Relaxed structures from a DFT study of P on Ga's site at the As core of the 90° Shockley partial in GaAs (F-43m)

They can include metastable forms and reference structures, such as a clean host or a free molecule. Learned potentials proposed many of the starting structures, and made any amorphous part.

The defect in the dipole's cell (As288Ga287P, charge -2), relaxed in r2SCAN:
576
Lattice="19.6274 -19.6999 0.0151 21.968 19.6999 -0.0305 0 0 16.0337" pbc="T T T"
As 20.436 -16.822 0.014
Ga 22.727 -15.993 0.013
As 15.646 -13.6 0.011
As 22.624 -13.537 0.008
Ga 17.973 -12.747 0.012
As 10.978 -10.311 0.013
As 17.951 -10.281 0.008
Ga 20.273 -9.45 0.005
As 20.31 -6.991 0.006
Ga 22.628 -6.157 0.002
Ga 29.49 -6.199 0.003
Ga 8.601 -6.127 0.013
As 29.537 -3.769 0.007
As 8.51 -3.667 0.015
As 22.74 -3.701 0.004
Ga 3.818 -2.864 0.011
Ga 18.186 -2.877 0
Ga 25.057 -2.864 -0.002
As 18.523 -0.431 0
As 25.319 -0.412 0.002
As 38.189 -0.37 0.039
Ga 1.132 0.423 0.02
As 35.46 2.637 0.017
As 28.096 2.85 0.004
As 21.131 2.868 -0.005
Ga 30.514 3.6 0.04
Ga 37.76 3.633 -0.013
Ga 23.463 3.703 -0.001
Ga 16.641 3.753 -0.003
As 30.57 6.088 0.017
As 16.71 6.189 -0.004
As 23.577 6.161 -0.006
Ga 32.927 6.877 -0.013
Ga 19.003 6.999 -0.011
Ga 25.908 6.978 0
As 19.022 9.447 -0.015
As 25.944 9.44 -0.008
Ga 14.434 10.228 0.012
Ga 21.319 10.271 -0.017
Ga 28.272 10.257 0.001
As 14.404 12.662 0.041
As 21.282 12.726 -0.023
As 28.249 12.723 -0.012
Ga 23.585 13.546 -0.021
Ga 18.799 16.816 -0.022
Ga 31.8 -2.904 0.072
As 3.468 -0.412 0.078
Ga 7.92 0.4 0.056
As 32.261 -0.546 0.191
Ga 13.887 0.621 0.272
Ga 11.645 0.613 1.306
Ga 12.178 -6.065 1.94
As 12.242 -3.579 1.851
As 34.813 -0.389 1.941
As 10.969 2.937 1.895
Ga 8.711 7.033 1.942
As 16.995 -16.813 2.037
Ga 19.296 -15.983 2.023
As 19.169 -13.534 2.014
As 26.053 -13.494 1.987
Ga 14.452 -12.789 2.018
Ga 21.475 -12.713 2.01
As 14.458 -10.296 2.005
As 21.436 -10.26 2.007
As 28.318 -10.235 1.982
Ga 16.789 -9.453 2.014
Ga 30.63 -9.466 1.991
Ga 9.819 -9.419 2.017
Ga 23.738 -9.428 2.005
As 16.832 -6.981 2.019
As 23.762 -6.979 2.005
As 30.629 -7.038 1.991
As 9.832 -6.919 2.01
Ga 19.168 -6.162 2.013
Ga 26.069 -6.166 1.996
As 5.034 -3.668 2.022
As 19.293 -3.701 2.022
As 26.15 -3.716 1.998
Ga 21.629 -2.863 2.011
Ga 28.451 -2.911 1.992
Ga 14.684 -2.816 1.979
Ga 35.138 -2.834 1.973
As 28.696 -0.461 1.961
As 21.902 -0.411 2.023
Ga 17.498 0.406 2.034
Ga 24.231 0.434 2.007
Ga 39.34 0.451 2.044
As 4.246 2.877 2.002
As 17.712 2.864 2.001
As 24.601 2.878 2.01
Ga 34.125 3.434 2.04
Ga 20.014 3.697 2.005
Ga 26.974 3.685 2.02
Ga 6.499 3.764 1.961
Ga 13.211 3.828 1.966
As 34.104 5.979 1.978
As 13.27 6.248 1.994
As 20.126 6.155 1.994
As 27.07 6.152 2.008
Ga 29.426 6.936 2.028
Ga 15.576 6.993 1.999
Ga 22.434 6.988 1.998
As 15.584 9.427 2.005
As 22.472 9.448 1.99
As 29.457 9.425 2.005
Ga 17.868 10.266 1.982
Ga 24.786 10.275 1.994
As 17.827 12.716 1.965
As 24.764 12.736 1.987
Ga 20.114 13.539 1.976
Ga 27.083 13.57 1.994
As 20.008 15.995 1.964
Ga 22.292 16.817 1.971
As 22.008 19.276 1.98
Ga 32.904 -6.178 2.06
As 32.877 -3.737 2.104
Ga 7.354 -2.793 2.061
As 15.207 -0.404 2.061
Ga 31.052 0.254 2.147
Ga 4.668 0.429 2.066
As 31.675 2.698 2.054
As 7.049 -0.337 2.202
As 11.753 -0.364 3.632
Ga 11.193 -2.756 3.911
Ga 36.032 0.408 3.865
Ga 9.859 3.812 3.925
As 9.849 6.245 3.939
As 20.448 -16.822 4.028
Ga 22.738 -15.992 4.026
As 15.69 -13.531 4.022
As 22.622 -13.54 4.015
Ga 18.007 -12.712 4.02
Ga 24.913 -12.713 4.006
As 10.983 -10.296 4.013
As 17.975 -10.256 4.015
As 24.869 -10.267 4.005
Ga 27.166 -9.461 3.992
Ga 13.3 -9.409 4
Ga 20.292 -9.436 4.013
As 20.327 -6.981 4.012
As 27.164 -7.031 3.998
As 13.322 -6.915 3.98
Ga 29.473 -6.303 3.991
Ga 15.676 -6.119 4.021
Ga 22.641 -6.148 4.009
Ga 8.678 -6.013 4.02
As 29.47 -3.895 3.976
As 15.773 -3.651 4.033
As 22.756 -3.695 4.011
As 36.258 -3.737 3.962
As 8.705 -3.502 4.028
Ga 3.795 -2.874 4.014
Ga 18.155 -2.855 4.025
Ga 25.073 -2.869 4.004
As 3.472 -0.417 4.019
As 25.333 -0.417 4.006
As 38.319 -0.432 4.044
Ga 1.159 0.424 4.006
Ga 14.05 0.396 4.047
Ga 27.649 0.389 3.952
As 28.141 2.822 4.021
As 35.472 2.827 4.021
As 14.28 2.872 3.954
As 21.138 2.874 4.013
As 7.576 3.004 3.992
Ga 16.576 3.682 3.997
Ga 23.47 3.71 4.012
Ga 37.764 3.718 4
As 16.681 6.136 3.998
As 30.595 6.064 4.04
As 23.587 6.172 4.004
Ga 32.942 6.897 3.984
Ga 12.14 7.036 3.996
Ga 18.978 6.969 3.992
Ga 25.919 6.997 4.006
As 19.01 9.423 3.981
As 12.134 9.463 3.997
As 25.966 9.466 3.998
Ga 14.44 10.231 4.003
Ga 21.307 10.259 3.99
Ga 28.301 10.3 4
As 14.426 12.663 4.013
As 21.276 12.714 3.981
As 28.308 12.785 3.993
Ga 16.697 13.517 3.98
Ga 23.576 13.538 3.987
As 23.467 15.991 3.98
Ga 18.889 16.808 3.992
Ga 31.697 -3.019 4.133
As 18.497 -0.409 4.093
Ga 20.837 0.422 4.059
Ga 30.584 3.561 4.067
Ga 8.079 0.615 4.291
As 31.197 -0.624 4.575
Ga 10.315 0.604 5.33
As 28.931 -0.592 5.782
As 34.889 -0.469 5.804
As 10.94 2.93 5.906
As 16.987 -16.821 6.037
Ga 19.287 -15.988 6.036
As 19.173 -13.533 6.027
As 26.047 -13.496 6.026
Ga 14.507 -12.706 6.022
Ga 21.478 -12.714 6.024
As 21.439 -10.258 6.019
As 14.485 -10.238 6.006
As 28.313 -10.246 5.997
Ga 30.615 -9.459 6.019
Ga 9.819 -9.413 6.017
Ga 16.816 -9.425 6.018
Ga 23.741 -9.429 6.009
As 16.855 -6.966 6.012
As 23.766 -6.98 6.013
As 30.612 -7.032 6.02
As 9.83 -6.916 6.022
Ga 32.915 -6.273 6.038
Ga 19.19 -6.151 6.017
Ga 26.074 -6.179 6.006
Ga 12.175 -6.063 6.005
As 5.005 -3.696 6.014
As 19.319 -3.696 6.016
As 26.152 -3.734 6.009
As 12.227 -3.573 6.004
Ga 28.46 -2.988 5.968
Ga 21.657 -2.859 6.021
Ga 35.11 -2.93 5.954
Ga 7.314 -2.816 6.014
As 21.99 -0.413 6.038
Ga 24.322 0.434 6.037
Ga 39.402 0.437 6.025
As 4.237 2.88 6.022
As 17.684 2.864 6.011
As 24.619 2.885 6.015
Ga 13.23 3.724 5.968
Ga 19.999 3.694 6.007
Ga 26.986 3.691 6
Ga 34.257 3.676 6.021
Ga 6.5 3.763 6.022
As 34.158 6.141 6.002
As 13.254 6.174 5.985
As 20.114 6.155 6.001
As 27.076 6.158 6.008
Ga 8.711 7.016 5.961
Ga 15.555 6.966 5.997
Ga 22.426 6.986 6.001
Ga 29.427 6.956 6.018
As 15.577 9.405 5.999
As 22.465 9.444 5.997
As 29.456 9.44 6.006
Ga 17.871 10.23 5.986
Ga 24.78 10.267 5.998
As 17.85 12.673 5.968
As 24.753 12.724 5.993
Ga 20.131 13.524 5.993
Ga 27.069 13.551 5.99
As 20.044 15.975 5.99
Ga 22.318 16.823 5.998
As 22.087 19.289 6.017
As 32.891 -3.848 6.07
Ga 14.636 -2.785 6.059
As 6.763 -0.402 6.096
Ga 4.485 0.417 6.065
Ga 17.306 0.419 6.083
As 31.928 2.804 6.083
As 14.915 -0.333 6.202
Ga 32.631 0.411 6.243
As 10.203 -0.39 7.638
Ga 35.965 0.371 7.803
As 36.258 -3.805 7.939
Ga 10.817 -2.78 7.913
Ga 9.872 3.779 7.927
As 20.442 -16.822 8.046
Ga 22.729 -15.989 8.039
As 15.681 -13.537 8.03
As 22.629 -13.532 8.03
Ga 18 -12.711 8.032
Ga 24.91 -12.667 8.019
As 10.983 -10.261 8.031
As 17.973 -10.25 8.027
As 24.884 -10.224 8.016
Ga 13.314 -9.422 8.014
Ga 20.293 -9.43 8.024
Ga 27.188 -9.418 8.002
As 20.332 -6.971 8.025
As 27.212 -6.972 8.012
As 13.355 -6.948 7.99
Ga 29.519 -6.177 8.024
Ga 8.601 -6.128 8.032
Ga 15.703 -6.142 8.019
Ga 22.653 -6.141 8.022
As 8.508 -3.668 8.035
As 15.83 -3.686 8.014
As 22.783 -3.683 8.024
As 29.577 -3.723 8.015
Ga 3.825 -2.866 8.039
Ga 18.19 -2.868 8.022
Ga 25.112 -2.85 8.018
As 18.528 -0.423 8.022
As 25.548 -0.412 7.975
As 38.268 -0.439 7.983
Ga 20.852 0.424 8.014
Ga 27.978 0.407 7.965
As 35.454 2.808 8.005
As 7.631 2.882 8.002
As 21.131 2.876 8.012
As 28.196 2.859 7.982
As 14.354 3.003 8.005
Ga 30.61 3.604 8.047
Ga 23.464 3.712 8.008
Ga 37.756 3.701 8.011
Ga 16.634 3.757 8.013
As 30.605 6.098 8.015
As 9.84 6.214 7.961
As 16.706 6.191 8.008
As 23.575 6.17 8.008
Ga 32.941 6.948 8.005
Ga 12.136 6.997 7.989
Ga 18.998 7 8.006
Ga 25.908 6.982 8.007
As 12.13 9.428 7.998
As 19.021 9.445 8.001
As 25.944 9.444 8.005
Ga 14.438 10.195 8.006
Ga 21.32 10.267 8.004
Ga 28.272 10.263 8.009
As 14.424 12.621 8.018
As 21.288 12.718 8.002
As 28.247 12.727 8.002
Ga 16.703 13.46 7.968
Ga 23.589 13.545 8.003
As 23.491 15.998 8.005
Ga 18.871 16.796 7.981
Ga 31.905 -3.029 8.132
As 3.494 -0.413 8.122
Ga 1.168 0.423 8.087
Ga 7.914 0.398 8.079
Ga 13.879 0.621 8.29
As 32.501 -0.635 8.502
Ga 11.64 0.612 9.324
As 34.753 -0.651 9.635
As 12.241 -3.576 9.871
Ga 35.129 -3.06 9.949
As 10.966 2.934 9.913
As 16.974 -16.827 10.043
Ga 19.277 -15.989 10.045
As 19.167 -13.535 10.035
As 26.048 -13.497 10.008
Ga 14.464 -12.754 10.031
Ga 21.474 -12.711 10.031
As 14.465 -10.27 10.026
As 21.444 -10.254 10.027
As 28.306 -10.243 10.004
Ga 30.611 -9.477 10.016
Ga 9.822 -9.414 10.047
Ga 16.798 -9.438 10.032
Ga 23.747 -9.417 10.025
As 16.841 -6.969 10.037
As 23.785 -6.965 10.024
As 30.603 -7.05 10.026
As 9.833 -6.915 10.034
Ga 19.179 -6.152 10.03
Ga 12.179 -6.062 9.963
Ga 26.095 -6.143 10.019
As 19.31 -3.691 10.035
As 26.208 -3.687 10.021
Ga 21.652 -2.853 10.022
Ga 28.527 -2.883 10.036
Ga 14.682 -2.814 9.998
As 21.976 -0.405 10.011
Ga 17.491 0.412 10.048
Ga 24.344 0.426 9.973
Ga 39.268 0.418 10.026
As 4.247 2.875 10.026
As 17.709 2.871 10.017
As 24.624 2.879 9.998
Ga 34.144 3.556 10.003
Ga 20.012 3.705 10.018
Ga 26.994 3.678 9.998
Ga 6.498 3.762 9.982
Ga 13.208 3.825 9.984
As 27.08 6.149 10.001
As 34.104 6.059 10
As 13.268 6.243 10.011
As 20.121 6.162 10.013
Ga 8.705 7.026 9.962
Ga 15.574 6.987 10.015
Ga 22.432 6.992 10.015
Ga 29.43 6.953 10.019
As 15.582 9.418 10.018
As 29.458 9.437 10.01
As 22.469 9.451 10.013
Ga 17.869 10.247 10.007
Ga 24.786 10.274 10.012
As 17.832 12.691 9.998
As 24.763 12.734 10.012
Ga 20.115 13.526 10.002
Ga 27.083 13.567 10.015
As 20.011 15.976 9.996
Ga 22.287 16.818 10
As 21.966 19.274 10.018
Ga 32.914 -6.341 10.057
As 32.898 -3.94 10.124
As 5.034 -3.671 10.05
Ga 7.354 -2.796 10.086
As 15.203 -0.402 10.076
As 28.932 -0.438 10.055
Ga 4.671 0.426 10.108
As 31.71 2.797 10.105
As 7.051 -0.339 10.232
Ga 31.284 0.367 10.332
As 11.754 -0.364 11.651
Ga 11.194 -2.755 11.931
Ga 35.617 0.295 11.866
Ga 9.859 3.809 11.943
As 20.445 -16.825 12.042
Ga 22.736 -15.99 12.044
As 15.654 -13.571 12.033
As 22.622 -13.537 12.035
Ga 17.979 -12.735 12.036
Ga 24.914 -12.704 12.026
As 10.984 -10.308 12.047
As 17.963 -10.273 12.031
As 24.877 -10.254 12.026
Ga 13.297 -9.416 12.027
Ga 20.284 -9.444 12.03
Ga 27.174 -9.436 12.014
As 20.329 -6.986 12.027
As 27.187 -6.996 12.025
As 13.322 -6.92 12.002
Ga 29.491 -6.221 12.034
Ga 15.675 -6.122 12.039
Ga 22.645 -6.145 12.024
Ga 8.679 -6.015 12.044
As 29.526 -3.787 12.046
As 36.219 -3.762 12.011
As 15.774 -3.653 12.048
As 22.773 -3.691 12.021
Ga 3.786 -2.875 12.04
Ga 18.156 -2.854 12.034
Ga 25.095 -2.856 12.021
As 3.439 -0.42 12.049
As 25.39 -0.407 12.002
As 38.052 -0.446 11.951
Ga 1.11 0.415 12.039
Ga 20.854 0.42 12.037
Ga 27.721 0.428 11.999
As 35.388 2.763 11.972
As 14.281 2.872 11.972
As 21.144 2.873 12.016
As 28.113 2.866 12.026
As 7.578 3.001 12.01
Ga 16.577 3.687 12.016
Ga 23.479 3.704 12.01
Ga 37.703 3.669 11.995
As 16.679 6.142 12.02
As 30.572 6.118 12.044
As 9.847 6.24 11.956
As 23.591 6.167 12.011
Ga 32.938 6.88 12.034
Ga 12.137 7.028 12.013
Ga 18.977 6.972 12.017
Ga 25.924 6.988 12.01
As 19.005 9.426 12.014
As 12.129 9.452 12.015
As 25.968 9.459 12.01
Ga 14.443 10.198 12.031
Ga 21.304 10.26 12.016
Ga 28.301 10.296 12.016
As 21.266 12.718 12.014
As 28.31 12.781 12.011
Ga 16.68 13.497 12.004
Ga 23.569 13.537 12.011
As 23.456 15.991 12.009
Ga 18.836 16.813 11.987
As 8.707 -3.504 12.05
Ga 31.816 -3.051 12.128
As 18.507 -0.409 12.091
Ga 14.051 0.396 12.064
Ga 30.513 3.646 12.093
As 14.423 12.615 12.052
As 32.228 -0.675 12.339
Ga 8.086 0.614 12.313
Ga 10.32 0.606 13.349
As 34.369 -0.446 13.813
Ga 35.013 -2.85 13.948
As 10.945 2.931 13.924
As 16.96 -16.829 14.02
Ga 19.274 -16.001 14.039
As 19.155 -13.547 14.04
As 26.045 -13.498 14.042
Ga 14.437 -12.803 14.038
Ga 21.465 -12.72 14.039
As 14.454 -10.308 14.025
As 21.432 -10.264 14.035
As 28.307 -10.252 14.014
Ga 16.786 -9.466 14.033
Ga 30.606 -9.466 14.031
Ga 9.82 -9.423 14.044
Ga 23.736 -9.426 14.027
As 16.839 -6.996 14.027
As 23.765 -6.976 14.03
As 30.599 -7.044 14.039
As 9.831 -6.924 14.044
Ga 19.174 -6.169 14.029
Ga 26.072 -6.155 14.028
Ga 12.174 -6.068 14.024
As 5.007 -3.701 14.03
As 19.306 -3.71 14.024
As 26.162 -3.706 14.033
As 12.229 -3.577 14.022
Ga 21.644 -2.87 14.023
Ga 28.467 -2.896 14.047
Ga 7.314 -2.815 14.03
As 28.713 -0.453 14.026
As 21.962 -0.421 14.027
Ga 24.28 0.433 14.009
Ga 39.195 0.419 13.962
As 4.24 2.879 14.034
As 17.69 2.863 14.025
As 24.6 2.881 14.024
Ga 34.086 3.374 14.014
Ga 13.234 3.724 13.986
Ga 20.007 3.688 14.019
Ga 26.958 3.701 14.031
Ga 6.502 3.762 14.037
As 34.099 5.945 14.037
As 20.119 6.149 14.018
As 13.257 6.174 14.003
As 27.065 6.164 14.025
Ga 8.709 7.013 13.976
Ga 15.556 6.97 14.026
Ga 22.432 6.977 14.017
Ga 29.414 6.965 14.046
As 15.574 9.411 14.04
As 22.467 9.437 14.014
As 29.452 9.444 14.028
Ga 17.862 10.247 14.018
Ga 24.783 10.258 14.014
As 17.824 12.697 14.012
As 24.753 12.717 14.009
Ga 20.103 13.547 14.015
Ga 27.07 13.544 14.008
As 19.992 16.01 14.01
Ga 22.279 16.829 14.011
As 21.944 19.287 14.016
Ga 32.902 -6.299 14.071
As 32.857 -3.902 14.129
Ga 14.638 -2.787 14.074
As 6.763 -0.403 14.111
Ga 4.485 0.415 14.074
Ga 17.316 0.417 14.089
As 31.632 2.687 14.076
As 14.923 -0.334 14.216
Ga 31.053 0.219 14.269
As 10.209 -0.389 15.653
Ga 10.819 -2.78 15.928
Ga 9.876 3.782 15.943
Ga 24.905 -12.674 16.033
As 24.874 -10.234 16.032
Ga 13.301 -9.451 16.028
Ga 27.176 -9.43 16.017
As 13.349 -6.97 16.005
As 27.189 -6.991 16.028
Ga 15.695 -6.156 16.033
As 15.826 -3.697 16.029
As 36.168 -3.705 15.965
P 35.878 0.246 16.012
Ga 20.843 0.418 16.021
Ga 27.638 0.416 16.005
As 7.634 2.884 16.016
As 14.358 3.004 16.023
As 9.843 6.217 15.975
Ga 12.14 7.001 16.003
As 12.135 9.432 16.008
Ga 16.664 13.54 15.997
As 23.482 16.001 16.005
